Relaxed crystal structures

Sr2Sb2O7 (Fd-3m), relaxed in HSE06:
{"group": "Fd-3m", "origin": 2, "cell": {"a": 10.562}, "sites": [["Sr", "16d", 0.5, 0.5, 0.5], ["Sb", "16c", 0, 0, 0], ["O", "48f", 0.3174, 0.125, 0.125], ["O", "8b", 0.375, 0.375, 0.375]]}

SrPd3O4 (Pm-3n), relaxed in HSE06:
{"group": "Pm-3n", "cell": {"a": 5.819}, "sites": [["Sr", "2a", 0, 0, 0], ["Pd", "6c", 0.25, 0, 0.5], ["O", "8e", 0.25, 0.25, 0.25]]}

SrCu3O4 (Pm-3n), relaxed in HSE06:
{"group": "Pm-3n", "cell": {"a": 5.679}, "sites": [["Sr", "2a", 0, 0, 0], ["Cu", "6c", 0.25, 0, 0.5], ["O", "8e", 0.25, 0.25, 0.25]]}

SrCu3O4 (Pm-3n), relaxed in r2SCAN:
{"group": "Pm-3n", "cell": {"a": 5.669}, "sites": [["Sr", "2a", 0, 0, 0], ["Cu", "6c", 0.25, 0, 0.5], ["O", "8e", 0.25, 0.25, 0.25]]}

SrCd3O4 (Pm-3m), relaxed in HSE06:
{"group": "Pm-3m", "cell": {"a": 4.82}, "sites": [["Sr", "1a", 0, 0, 0], ["Cd", "3c", 0, 0.5, 0.5], ["O", "1b", 0.5, 0.5, 0.5], ["O", "3d", 0.5, 0, 0]]}

SrCd3O4 (R-3c), relaxed in HSE06:
{"group": "R-3c", "cell": {"a": 6.826, "c": 16.693}, "sites": [["Sr", "6b", 0, 0, 0], ["Cd", "18d", 0.5, 0, 0], ["O", "6a", 0, 0, 0.25], ["O", "18e", 0.5161, 0, 0.25]]}

SrCd3O4 (R-3c), relaxed in PBE0:
{"group": "R-3c", "cell": {"a": 6.816, "c": 16.688}, "sites": [["Sr", "6b", 0, 0, 0], ["Cd", "18d", 0.5, 0, 0], ["O", "6a", 0, 0, 0.25], ["O", "18e", 0.5074, 0, 0.25]]}

SrMn3O4 (P2/m), relaxed in HSE06:
{"group": "P2/m", "cell": {"a": 5.653, "b": 3.281, "c": 5.658, "beta": 109.58}, "sites": [["Sr", "1a", 0, 0, 0], ["Mn", "1e", 0.5, 0.5, 0], ["Mn", "1f", 0, 0.5, 0.5], ["Mn", "1g", 0.5, 0, 0.5], ["O", "2m", 0.2742, 0, 0.753], ["O", "2n", 0.2575, 0.5, 0.2854]]}

Sr2Cu7O9 (P42/mmc), relaxed in HSE06:
{"group": "P4_2/mmc", "cell": {"a": 8.696, "c": 5.457}, "sites": [["Sr", "4j", 0.3284, 0, 0], ["Cu", "2e", 0, 0, 0.25], ["Cu", "4k", 0.3381, 0.5, 0.5], ["Cu", "8q", 0.1782, 0.3322, 0], ["O", "2f", 0.5, 0.5, 0.25], ["O", "8n", 0.1649, 0.1649, 0.25], ["O", "8p", 0.5, 0.1805, 0.2598]]}

SrGeO3 (Pm-3m), relaxed in HSE06:
{"group": "Pm-3m", "cell": {"a": 3.797}, "sites": [["Sr", "1b", 0.5, 0.5, 0.5], ["Ge", "1a", 0, 0, 0], ["O", "3d", 0.5, 0, 0]]}

SrCd3O4 (Cmmm), relaxed in HSE06:
{"group": "Cmmm", "cell": {"a": 6.772, "b": 9.592, "c": 3.426}, "sites": [["Sr", "2a", 0, 0, 0], ["Cd", "2b", 0.5, 0, 0], ["Cd", "4f", 0.25, 0.25, 0.5], ["O", "4h", 0.2609, 0, 0.5], ["O", "4i", 0, 0.2565, 0]]}

SrCd3O4 (R-3m), relaxed in HSE06:
{"group": "R-3m", "cell": {"a": 3.425, "c": 32.823}, "sites": [["Sr", "3a", 0, 0, 0], ["Cd", "3b", 0, 0, 0.5], ["Cd", "6c", 0, 0, 0.2471], ["O", "6c", 0, 0, 0.1264], ["O", "6c", 0, 0, 0.3789]]}

Sr2Cu7O9 (P2/m), relaxed in HSE06:
{"group": "P2/m", "cell": {"a": 6.118, "b": 3.604, "c": 11.29, "beta": 102.55}, "sites": [["Sr", "2n", 0.8891, 0.5, 0.2225], ["Cu", "1a", 0, 0, 0], ["Cu", "2m", 0.4458, 0, 0.1115], ["Cu", "2m", 0.3321, 0, 0.3332], ["Cu", "2m", 0.7776, 0, 0.4438], ["O", "1g", 0.5, 0, 0.5], ["O", "2m", 0.7217, 0, 0.0539], ["O", "2m", 0.1683, 0, 0.1656], ["O", "2m", 0.6081, 0, 0.279], ["O", "2m", 0.0589, 0, 0.3909]]}

SrCd3O4 (P2/c), relaxed in HSE06:
{"group": "P2/c", "cell": {"a": 5.856, "b": 6.827, "c": 5.895, "beta": 109.15}, "sites": [["Sr", "2e", 0, 0.1327, 0.25], ["Cd", "2e", 0, 0.6218, 0.25], ["Cd", "2f", 0.5, 0.3781, 0.25], ["Cd", "2f", 0.5, 0.8687, 0.25], ["O", "4g", 0.2502, 0.3857, 0.5133], ["O", "4g", 0.2664, 0.1332, 0.995]]}
